Relaxed point defects in LiInZn2S4 (I-4)

Each is one defect in a periodic cell, named by the atoms that it adds and removes. Nearby atoms may have rearranged, and its site needn't be the most stable one. Unless it was free, the lattice is the bulk crystal's, which may come from another functional.

In in place of one S atom (In7Li6S23Zn12, charge +2, atomic moments summing to 0.6 μB), relaxed in r2SCAN+rVV10:
48
Lattice="2.7512 -8.2536 -5.473 2.7512 8.2536 -5.473 8.2536 -2.7512 5.473" pbc="T T T"
In 5.531 -2.725 -8.224
Zn 8.504 -0.233 -7.843
S 4.096 -4.18 -6.812
S 6.873 -1.284 -6.725
S 4.101 1.339 -6.723
Zn 5.758 -5.266 -5.734
Li 2.787 2.831 -5.466
Zn 5.503 5.477 -5.471
Li 8.24 -2.753 -5.371
Li 2.786 -2.721 -5.44
Zn 11.081 -0.023 -5.385
Zn 5.487 0.078 -5.39
In 3.505 -7.571 -4.976
S 12.416 -3.952 -4.163
S 6.755 -4.14 -4.06
S 4.254 -1.412 -4.123
S 9.729 -1.392 -4.106
S 6.861 1.449 -4.118
S 4.251 4.117 -4.1
In 2.806 0.041 -2.802
In 2.953 -5.613 -2.676
In 8.303 -5.492 -2.69
Zn 5.51 -2.697 -2.658
Zn 11.033 -2.663 -2.666
In 8.297 0.045 -2.693
Zn 5.598 2.786 -2.722
S 1.397 -1.455 -1.366
S 9.704 -9.605 -1.326
S 9.721 -4.033 -1.317
S 6.897 -1.428 -1.293
S 4.238 1.453 -1.345
S 9.708 1.571 -1.301
S 6.899 4.132 -1.301
S 6.923 -6.942 -1.233
S 4.228 -4 -1.245
Li 10.045 4.351 -1.12
Zn 8.316 -2.727 -0.005
Li 5.579 0.044 0.003
Li 5.566 -5.45 0.064
Zn 8.231 2.769 0.068
S 9.7 -6.916 1.332
S 9.597 -1.298 1.31
S 3.982 -1.208 1.298
S 7.047 -4.117 1.394
S 7.002 1.36 1.371
Zn 8.384 -5.637 2.635
In 5.427 -2.692 2.588
Zn 8.305 -0.028 2.728

In in place of one S atom (In7Li6S23Zn12, charge -2, atomic moments summing to 0.5 μB), loosely relaxed in r2SCAN+rVV10:
48
Lattice="2.7512 -8.2536 -5.473 2.7512 8.2536 -5.473 8.2536 -2.7512 5.473" pbc="T T T"
In 6.07 -1.678 -8.852
In 5.648 2.485 -8.103
Zn 8.387 -0.097 -7.79
S 4.257 -3.993 -7.053
S 3.939 1.287 -6.597
S 6.935 -1.375 -6.503
Zn 5.378 -5.504 -5.802
Li 2.822 -2.902 -5.537
Zn 5.435 -0.011 -5.416
Li 8.273 -2.875 -5.333
Zn 11.128 -0.037 -5.305
In 4.316 -7.362 -4.393
S 6.717 -4.227 -4.154
S 11.952 -4.063 -4.162
S 6.783 1.467 -4.182
S 4.165 4.297 -4.183
S 4.173 -1.463 -4.124
S 9.678 -1.391 -4.067
Zn 5.473 2.911 -2.882
Zn 5.492 -2.815 -2.758
In 2.749 0.037 -2.793
In 8.204 -5.55 -2.733
In 8.189 0.048 -2.745
Zn 10.924 -2.718 -2.588
S 4.27 1.494 -1.518
S 1.377 -1.492 -1.413
S 6.821 -1.469 -1.35
S 6.817 4.073 -1.377
S 9.693 -9.497 -1.335
S 9.599 -4.11 -1.272
S 4.227 -4.023 -1.263
S 9.605 1.494 -1.328
S 6.969 -6.947 -1.115
Li 10.59 5.145 -0.327
Li 5.414 -0.014 -0.059
Li 5.529 -5.466 0.033
Zn 8.226 -2.756 0.003
Zn 2.846 -2.731 -0.025
Zn 8.098 2.688 -0.004
Li 10.932 0.116 0.107
S 9.476 -1.325 1.336
S 6.854 1.258 1.318
S 9.66 -6.909 1.439
S 6.991 -4.181 1.368
S 4.099 -1.334 1.428
Zn 8.313 -5.593 2.702
In 5.562 -2.741 2.749
Zn 8.34 0.148 2.808

In in place of one Li atom (In7Li5S24Zn12, charge +2), loosely relaxed in r2SCAN+rVV10:
48
Lattice="2.7512 -8.2536 -5.473 2.7512 8.2536 -5.473 8.2536 -2.7512 5.473" pbc="T T T"
In 5.562 -2.813 -8.144
Zn 8.295 -0.058 -8.148
In 5.432 2.822 -8.123
S 4.072 -4.216 -6.788
S 6.912 -1.292 -6.786
S 4.092 1.282 -6.785
Zn 5.544 -5.459 -5.517
Li 8.238 -2.758 -5.455
Zn 5.512 0.004 -5.452
Zn 10.951 0.042 -5.415
Zn 5.538 5.464 -5.412
S 4.214 -1.428 -4.164
S 9.705 -1.418 -4.155
S 6.805 1.418 -4.151
S 4.198 4.075 -4.154
S 4.22 -6.872 -4.096
S 6.783 -4.097 -4.137
S 12.266 -4.136 -4.105
In 2.826 0.055 -2.816
Zn 10.926 2.714 -2.797
In 8.193 5.433 -2.804
In 8.26 -5.49 -2.746
Zn 5.511 -2.734 -2.737
Zn 10.945 -2.687 -2.683
In 8.235 -0.008 -2.743
Zn 5.511 2.733 -2.745
S 9.625 -9.518 -1.375
S 1.375 -1.481 -1.376
S 6.854 -6.96 -1.338
S 4.166 -4.019 -1.32
S 9.668 -4.049 -1.33
S 6.84 -1.455 -1.329
S 4.168 1.458 -1.319
S 9.672 1.45 -1.338
S 6.823 4.05 -1.323
Zn 8.21 2.696 -0.075
Li 5.495 -5.516 -0.023
Li 11 -5.486 -0.008
Zn 8.25 -2.749 -0.032
Li 5.52 0 -0.015
Li 10.989 -0.008 -0.009
In 10.998 5.5 -0.001
S 9.553 -6.828 1.317
S 6.953 -4.16 1.296
S 9.54 -1.35 1.311
S 4.043 -1.317 1.316
S 6.96 1.344 1.319
Zn 8.316 0.047 2.668

In in place of one Zn atom (In7Li6S24Zn11, charge +1), loosely relaxed in r2SCAN+rVV10:
48
Lattice="2.7512 -8.2536 -5.473 2.7512 8.2536 -5.473 8.2536 -2.7512 5.473" pbc="T T T"
In 5.466 -2.708 -8.181
In 5.489 2.751 -8.205
S 4.099 -4.212 -6.804
S 6.93 -1.302 -6.803
S 4.09 1.286 -6.79
Li 2.754 -8.245 -5.474
Zn 5.477 -0.045 -5.508
Zn 5.457 -5.482 -5.424
Li 8.232 -2.728 -5.437
S 9.733 -1.423 -4.156
S 6.863 1.349 -4.203
S 4.143 4.138 -4.211
S 4.193 -6.92 -4.131
S 6.8 -4.101 -4.147
S 12.301 -4.074 -4.147
S 4.21 -1.422 -4.147
In 2.693 -0.052 -2.781
Zn 5.508 -8.239 -2.732
In 8.262 -5.504 -2.728
Zn 5.503 -2.767 -2.738
Zn 11.001 -2.756 -2.728
In 8.302 -0.062 -2.711
In 5.505 2.747 -2.735
Zn 11.001 2.739 -2.748
S 9.689 -9.524 -1.317
S 6.853 -6.965 -1.328
S 4.16 -4.048 -1.326
S 9.667 -4.043 -1.323
S 1.315 -1.465 -1.326
S 6.833 -1.465 -1.331
S 4.097 1.39 -1.277
S 9.654 1.463 -1.335
S 6.903 4.107 -1.269
Zn 8.264 -8.242 0.003
Li 5.537 -5.484 -0.037
Li 11.001 -5.511 -0.007
Zn 8.249 -2.757 -0.009
Zn 2.78 -2.716 -0.042
Li 5.513 -0.035 0.026
Li 10.968 -0.028 -0.041
Zn 8.291 2.72 0.048
S 9.551 -6.839 1.329
S 6.958 -4.166 1.323
S 4.037 -1.349 1.34
S 9.54 -1.337 1.316
S 6.954 1.336 1.32
In 5.565 -2.701 2.715
Zn 8.258 0.008 2.731

In in place of one Zn atom (In7Li6S24Zn11, charge -1), relaxed in r2SCAN+rVV10:
48
Lattice="2.7512 -8.2536 -5.473 2.7512 8.2536 -5.473 8.2536 -2.7512 5.473" pbc="T T T"
In 5.449 -2.735 -8.248
In 5.416 2.779 -8.094
S 6.942 -1.361 -6.86
S 4.117 -4.233 -6.788
S 4.066 1.253 -6.709
Li 8.27 -2.836 -5.531
Zn 5.565 -0.109 -5.491
Zn 11.001 -0.023 -5.473
Zn 5.417 -5.444 -5.28
S 7.051 1.284 -4.362
S 4.114 4.347 -4.369
S 12.266 -4.065 -4.185
S 4.238 -1.466 -4.179
S 9.739 -1.482 -4.167
S 6.801 -4.024 -4.083
S 4.085 -6.883 -4.023
In 5.061 2.313 -3.006
Zn 5.501 -8.24 -2.76
In 8.261 -5.506 -2.779
In 8.344 -0.02 -2.762
In 3.037 0.314 -2.814
Zn 11.014 -2.772 -2.706
Zn 5.491 -2.706 -2.703
In 8.186 5.384 -2.689
S 1.439 -1.27 -1.521
S 6.876 -6.968 -1.363
S 9.703 1.506 -1.382
S 6.726 3.854 -1.426
S 9.623 -9.603 -1.319
S 4.136 -3.986 -1.299
S 9.646 -4.049 -1.312
S 6.863 -1.402 -1.341
S 4.068 1.274 -0.644
Li 5.579 -5.441 -0.102
Zn 2.752 -2.516 -0.115
Li 10.996 -5.523 0.004
Zn 8.246 -2.724 0.009
Li 0.052 -0.011 -0.032
Li 10.958 0.033 0.002
Zn 8.239 2.743 -0.047
Li 5.655 -0.099 0.219
S 9.529 -6.86 1.335
S 6.948 -4.149 1.308
S 9.482 -1.28 1.299
S 4.083 -1.374 1.401
S 7.055 1.362 1.391
Zn 8.318 -5.408 2.716
Zn 8.249 -0.053 2.795

Zn in place of one Li atom (In12Li11S48Zn25, charge +1), relaxed in r2SCAN+rVV10:
96
Lattice="-8.2536 -8.2536 -5.473 8.2536 -8.2536 -5.473 5.5024 -5.5024 10.946" pbc="T T T"
S 1.428 -15.187 -9.635
In -0.028 -13.733 -8.181
S 1.408 -17.791 -6.793
S -4.112 -12.276 -6.806
S 1.42 -12.303 -6.803
Li 2.768 -13.745 -5.46
Zn 0.001 -11.003 -5.472
Zn 5.501 -11.013 -5.511
Li -2.732 -8.254 -5.473
Li 2.742 -8.252 -5.472
Zn 0 -16.503 -5.446
Zn -5.49 -11.009 -5.435
S -1.291 -12.418 -4.153
S 6.831 -9.574 -4.166
S 4.21 -17.931 -4.134
S 1.304 -15.088 -4.144
S 4.235 -12.388 -4.144
S -4.199 -9.586 -4.148
S 1.294 -9.596 -4.146
S -1.285 -6.907 -4.146
S 4.207 -6.915 -4.146
In 2.758 -16.5 -2.736
Zn 0 -13.754 -2.741
Zn 5.501 -13.757 -2.74
In -2.738 -11.012 -2.737
In 2.746 -11.002 -2.734
In 8.29 -11.028 -2.714
Zn -5.485 -8.287 -2.724
Zn -0.001 -8.256 -2.741
Zn 5.49 -8.223 -2.728
In -2.749 -5.516 -2.739
In 2.739 -5.503 -2.733
S 4.182 -20.582 -1.316
S -1.33 -15.055 -1.331
S 4.165 -15.044 -1.327
S 1.336 -12.462 -1.331
S 6.838 -12.451 -1.334
S -1.344 -9.545 -1.332
S 4.181 -9.546 -1.342
S -4.176 -6.963 -1.333
S 1.343 -6.968 -1.331
S 6.842 -6.964 -1.319
S -1.33 -4.05 -1.33
Zn 2.748 -19.252 0.035
Li 5.509 -16.493 0
Zn 8.252 -13.75 -0.005
Zn 2.751 -13.748 -0.006
Li -5.496 -11.004 0
Li 0.002 -11 -0.007
Li 5.5 -11.002 0.007
Zn -2.757 -8.261 -0.002
Zn 2.761 -8.258 -0.008
Li -0.001 -5.519 -0.001
Li 5.49 -5.49 -0.003
S 4.05 -17.837 1.327
S 1.452 -15.169 1.325
S 6.964 -15.155 1.33
S -1.464 -12.349 1.318
S 4.04 -12.344 1.33
S 9.55 -12.336 1.33
S 1.462 -9.666 1.324
S 6.961 -9.667 1.333
S -1.468 -6.845 1.326
S 4.048 -6.845 1.321
S 1.458 -4.174 1.323
Zn 2.748 -16.495 2.741
Zn 8.245 -16.506 2.727
In 10.982 -13.785 2.704
In 0.026 -13.723 2.709
In 5.502 -13.745 2.741
Zn -2.714 -10.988 2.721
Zn 2.762 -10.991 2.732
Zn 8.249 -11.003 2.744
In 5.502 -8.25 2.736
In 0.01 -8.245 2.723
Zn 2.762 -5.518 2.738
S 4.096 -15.218 4.141
S 9.588 -15.211 4.145
S 1.423 -12.3 4.147
S -1.411 -9.704 4.143
S 4.092 -9.703 4.148
S 9.623 -9.733 4.144
S 1.41 -6.793 4.146
S 4.089 -4.206 4.138
S 6.916 -12.29 4.151
Zn 0.007 -10.998 5.436
Zn 5.505 -5.506 5.445
Zn -2.75 -13.753 5.47
Zn 5.504 -10.992 5.471
Li 2.736 -8.265 5.475
Li 8.266 -8.266 5.459
S 1.274 -9.618 6.806
S 6.799 -9.576 6.808
S 4.213 -6.914 6.788
Zn 5.474 -8.264 8.193
S 6.827 -6.928 9.634

Li in place of one Zn atom (In12Li13S48Zn23, charge -1), relaxed in r2SCAN+rVV10:
96
Lattice="-8.2536 -8.2536 -5.473 8.2536 -8.2536 -5.473 5.5024 -5.5024 10.946" pbc="T T T"
S 1.454 -15.159 -9.612
In 0 -13.754 -8.187
S 1.408 -17.82 -6.818
S -4.095 -12.301 -6.811
S 1.409 -12.281 -6.8
Zn 0.032 -16.512 -5.452
Li -2.748 -13.752 -5.469
Li 2.747 -13.761 -5.468
Zn -5.498 -10.999 -5.479
Zn 5.492 -11.007 -5.467
Li -8.246 -8.253 -5.472
Li -2.755 -8.255 -5.474
Li 2.754 -8.253 -5.463
Zn -0.031 -11.006 -5.449
S 1.317 -15.11 -4.185
S -1.317 -12.405 -4.183
S 6.797 -9.595 -4.155
S 4.22 -17.927 -4.136
S 4.207 -12.406 -4.139
S -4.219 -9.588 -4.146
S 1.304 -9.591 -4.146
S -1.287 -6.916 -4.148
S 4.216 -6.909 -4.146
In 2.733 -16.479 -2.773
In -2.733 -11.035 -2.773
In 8.256 -11.015 -2.753
Li 0.001 -13.761 -2.737
Zn 5.484 -13.762 -2.736
In 2.721 -11.026 -2.7
Zn -5.507 -8.258 -2.738
Zn -0.001 -8.274 -2.737
Zn 5.509 -8.25 -2.737
In -2.749 -5.509 -2.743
In 2.745 -5.509 -2.737
S 4.162 -20.552 -1.318
S -1.351 -15.077 -1.288
S 4.167 -15.062 -1.324
S 6.84 -12.463 -1.339
S 1.352 -12.442 -1.289
S -1.352 -9.551 -1.335
S 4.168 -9.534 -1.342
S -4.161 -6.959 -1.336
S 1.34 -6.973 -1.328
S 6.849 -6.976 -1.328
S -1.346 -4.046 -1.328
Zn 2.75 -19.246 -0.003
Li 5.502 -16.508 0.006
Zn 2.753 -13.724 -0.019
Zn 8.251 -13.748 -0.004
Li -5.498 -11.003 0.003
Li 0.001 -11.015 -0.005
Li 5.5 -10.996 -0.009
Zn -2.757 -8.267 -0.006
Zn 2.76 -8.262 0.005
Li -0.004 -5.512 -0.006
S 4.048 -17.849 1.339
S 1.473 -15.165 1.325
S 6.966 -15.16 1.327
S -1.473 -12.356 1.33
S 4.06 -12.336 1.335
S 9.541 -12.342 1.334
S 1.45 -9.663 1.333
S 6.949 -9.669 1.326
S 4.045 -6.855 1.334
S -1.465 -6.845 1.327
S 1.461 -4.173 1.312
Zn 2.753 -16.498 2.739
Zn 8.247 -16.509 2.738
In 0.002 -13.761 2.716
In 10.997 -13.75 2.746
In 5.512 -13.742 2.739
Zn -2.751 -11.013 2.736
Zn 2.75 -11.006 2.733
Zn 8.251 -10.984 2.737
In -0.003 -8.25 2.737
Zn 2.766 -5.501 2.734
In 5.53 -8.234 2.772
S 4.097 -15.197 4.133
S 9.586 -15.213 4.148
S 1.403 -12.301 4.139
S -1.413 -9.712 4.148
S 4.081 -9.721 4.14
S 9.606 -9.708 4.141
S 1.408 -6.789 4.143
S 4.087 -4.204 4.147
S 6.928 -12.292 4.151
Zn -0.003 -11.007 5.471
Zn 5.497 -11 5.463
Li 2.75 -8.256 5.468
Li 8.248 -8.253 5.471
Zn 5.503 -5.539 5.454
S 1.292 -9.593 6.8
S 6.788 -9.601 6.806
S 4.187 -6.915 6.818
Zn 5.496 -8.252 8.208
S 6.842 -6.959 9.61
